Relaxed surfaces of HfNiBi (Pmma)

Miller indices refer to the conventional cell with roughly a = 4.0 Å, b = 3.3 Å, c = 10.2 Å. A slab's termination, or an adsorbate's site, needn't be the most stable one. Unless it was free, the lattice is the bulk crystal's, which may come from another functional.

A (100) slab (4 Bi, 4 Hf and 4 Ni atoms), relaxed in r2SCAN:
12
Lattice="3.2542 0 0 0 10.283 0 0 0 21.0325" pbc="T T F"
Bi 1.627 6.891 7.601
Ni 1.627 9.511 7.579
Hf 0 1.169 7.698
Bi 1.627 3.415 9.251
Ni 1.627 0.679 9.538
Hf 0 8.79 9.546
Hf 0 1.493 11.486
Ni 1.627 9.604 11.495
Bi 1.627 6.868 11.781
Hf 0 9.114 13.334
Bi 1.627 3.392 13.432
Ni 1.627 0.772 13.454

A (100) slab with H added as an adsorbate (8 Bi, 1 H, 8 Hf and 8 Ni atoms), relaxed in r2SCAN with the first 12 atoms held:
25
Lattice="6.5083 0 0 0 10.283 0 0 0 21.0325" pbc="T T F"
Ni 1.627 9.511 6.329
Ni 4.881 9.511 6.329
Hf 0 1.169 6.448
Hf 3.254 1.169 6.448
Bi 1.627 6.891 6.351
Bi 4.881 6.891 6.351
Bi 1.627 3.415 8.001
Bi 4.881 3.415 8.001
Ni 1.627 0.679 8.288
Ni 4.881 0.679 8.288
Hf 0 8.79 8.296
Hf 3.254 8.79 8.296
Hf 3.262 1.473 10.197
Ni 1.517 9.622 10.235
Ni 4.998 9.625 10.245
Hf 0 1.537 10.281
Bi 1.613 6.89 10.531
Bi 4.901 6.89 10.531
Hf 3.263 9.077 11.994
Ni 1.673 0.781 12.184
Bi 1.781 3.402 12.192
Bi 4.833 3.371 12.193
Hf 6.506 9.151 12.193
Ni 4.823 0.735 12.275
H 4.799 9.726 13.377

A (100) slab with H added as an adsorbate (8 Bi, 1 H, 8 Hf and 8 Ni atoms), relaxed in r2SCAN with the first 12 atoms held:
25
Lattice="6.5083 0 0 0 10.283 0 0 0 21.0325" pbc="T T F"
Ni 1.627 9.511 6.329
Ni 4.881 9.511 6.329
Hf 0 1.169 6.448
Hf 3.254 1.169 6.448
Bi 1.627 6.891 6.351
Bi 4.881 6.891 6.351
Bi 1.627 3.415 8.001
Bi 4.881 3.415 8.001
Ni 1.627 0.679 8.288
Ni 4.881 0.679 8.288
Hf 0 8.79 8.296
Hf 3.254 8.79 8.296
Hf 0 1.459 10.157
Hf 3.254 1.534 10.324
Ni 1.79 9.629 10.265
Ni 4.719 9.629 10.265
Bi 1.665 6.853 10.491
Bi 4.843 6.853 10.491
Hf 0 8.976 11.877
Bi 1.592 3.414 12.075
Bi 4.916 3.414 12.075
Hf 3.254 9.207 12.232
Ni 1.425 0.723 12.293
Ni 5.083 0.723 12.293
H 0 0.31 13.218
